Relaxed structures from a DFT study of the aqueous cleavage of the Si-Ge bond of Si(GeH3)(OH)2-GeH3 (a cluster model of SiGe) by water; 3 further explicit waters

They can include metastable forms and fragments. Learned potentials proposed many of the starting structures.

The reactants' complex (2 Ge, 16 H, 6 O and 1 Si atoms, singlet), relaxed in B3LYP-D4 in a continuum of water:
25
pbc="F F F"
O 0.6 1.106 -0.532
Si -0.752 0.136 -0.524
O -0.515 -1.162 0.492
Ge -1.013 -0.595 -2.788
Ge -2.634 1.299 0.388
O 1.566 -2.653 -0.298
O 1.1 2.099 1.903
O 0.255 -0.261 3.021
O 2.87 -0.396 -1.167
H 0.818 1.554 0.335
H 0.213 -1.795 0.225
H -2.191 -1.585 -2.906
H -1.299 0.596 -3.726
H 0.262 -1.306 -3.29
H -3.9 0.417 0.349
H -2.925 2.583 -0.416
H -2.376 1.702 1.856
H 1.363 -3.2 -1.072
H 2.129 -1.915 -0.644
H 0.787 1.316 2.423
H 0.495 2.819 2.138
H -0.525 -0.192 3.592
H -0.075 -0.667 2.187
H 2.14 0.229 -0.952
H 3.605 -0.131 -0.594

The products' complex (2 Ge, 16 H, 6 O and 1 Si atoms, singlet), relaxed in B3LYP-D4 in a continuum of water:
25
pbc="F F F"
O 0.888 -1.314 -0.686
Si -0.741 -1.139 -0.734
O -1.252 -0.217 -1.989
Ge -1.718 -3.3 -0.902
Ge 1.96 -0.054 2.712
O -1.263 -0.329 0.63
O -0.105 2.254 -1.802
O 2.231 1.001 -1.034
O -1.275 2.455 0.631
H 1.567 1.252 2.002
H -0.891 0.704 -2.052
H -1.254 -4.024 -2.182
H -3.257 -3.202 -0.936
H -1.322 -4.167 0.31
H 2.545 0.27 4.098
H 0.711 -0.939 2.887
H 3.006 -0.806 1.873
H -1.342 1.475 0.698
H -0.222 2.997 -2.414
H -0.554 2.51 -0.954
H 1.482 1.566 -1.34
H 2.465 1.352 -0.161
H -0.914 -0.627 1.486
H -2.191 2.772 0.64
H 1.444 -0.491 -0.781

An intermediate (2 Ge, 16 H, 6 O and 1 Si atoms, singlet), relaxed in B3LYP-D4 in a continuum of water:
25
pbc="F F F"
O 0.58 0.466 1.218
Si 0.483 -0.655 -0.031
O -0.307 -0.152 -1.422
Ge 2.02 -2.475 -0.064
Ge 2.799 0.848 -1.155
O -2.899 0.793 -1.499
O -3.01 -0.031 0.927
O -1.652 1.619 2.343
O -0.93 -1.458 0.561
H 1.331 1.076 1.153
H 0.261 0.359 -2.02
H 3.294 -2.106 0.726
H 1.464 -3.798 0.533
H 2.444 -2.766 -1.52
H 4.156 0.148 -1.569
H 2.607 1.743 -2.453
H 3.409 1.969 -0.209
H -2.891 1.756 -1.612
H -1.954 0.511 -1.578
H -2.599 0.704 1.515
H -3.101 0.371 -0.013
H -0.79 1.295 1.981
H -1.709 2.552 2.084
H -2.224 -0.693 0.814
H -0.782 -2.077 1.292

An intermediate (2 Ge, 16 H, 6 O and 1 Si atoms, singlet), relaxed in B3LYP-D4 in a continuum of water:
25
pbc="F F F"
O 0.642 0.532 1.294
Si 0.651 -0.471 -0.082
O -0.289 -0.008 -1.42
Ge 1.986 -2.483 -0.065
Ge 2.698 0.84 -1.06
O -2.945 0.631 -1.578
O -2.906 -0.096 0.905
O -1.632 1.671 2.308
O -0.803 -1.339 0.519
H 1.373 1.167 1.338
H 0.179 0.562 -2.048
H 3.37 -2.217 0.58
H 1.385 -3.718 0.664
H 2.28 -2.934 -1.518
H 3.823 -0.015 -1.732
H 2.4 1.909 -2.172
H 3.511 1.681 -0.014
H -3.021 1.582 -1.756
H -1.976 0.432 -1.616
H -2.56 0.678 1.467
H -3.08 0.273 -0.026
H -0.762 1.332 1.977
H -1.686 2.589 1.999
H -2.013 -0.687 0.757
H -0.627 -1.91 1.281

An intermediate (2 Ge, 16 H, 6 O and 1 Si atoms, singlet), relaxed in B3LYP-D4 in a continuum of water:
25
pbc="F F F"
O 1.056 -0.647 1.093
Si -0.551 -0.767 1.474
O -1.421 0.467 0.803
Ge -1.342 -2.813 0.559
Ge 1.211 2.802 0.187
O -0.764 -0.602 3.101
O 1.805 -1.179 -1.522
O 0.672 0.951 -2.389
O -1.797 0.422 -1.941
H 0.904 1.66 -1.671
H -1.101 1.385 0.941
H -1.091 -2.85 -0.96
H -2.853 -2.958 0.818
H -0.613 -4.002 1.212
H 1.989 1.899 1.268
H 1.771 4.187 0.726
H -0.144 2.845 1.053
H -2.408 1.122 -2.22
H 1.628 -1.082 -0.557
H 2.771 -1.177 -1.613
H 1.165 0.095 -2.094
H -0.335 0.761 -2.269
H -0.26 -1.175 3.7
H -1.798 0.445 -0.955
H 1.506 0.21 1.255
